Relaxed crystal structures

LiN (Pmmm), relaxed in r2SCAN:
{"group": "Pmmm", "cell": {"a": 3.726, "b": 2.766, "c": 4.294}, "sites": [["Li", "1b", 0.5, 0, 0], ["Li", "1g", 0, 0.5, 0.5], ["N", "2q", 0, 0, 0.1451]]}

LiN (I-4m2), relaxed in r2SCAN:
{"group": "I-4m2", "cell": {"a": 2.868, "c": 8.71}, "sites": [["Li", "2b", 0, 0, 0.5], ["Li", "2c", 0, 0.5, 0.25], ["N", "4e", 0, 0, 0.0723]]}

NaN (I-4m2), relaxed in r2SCAN:
{"group": "I-4m2", "cell": {"a": 3.348, "c": 10.11}, "sites": [["Na", "2b", 0, 0, 0.5], ["Na", "2c", 0, 0.5, 0.25], ["N", "4e", 0, 0, 0.0621]]}
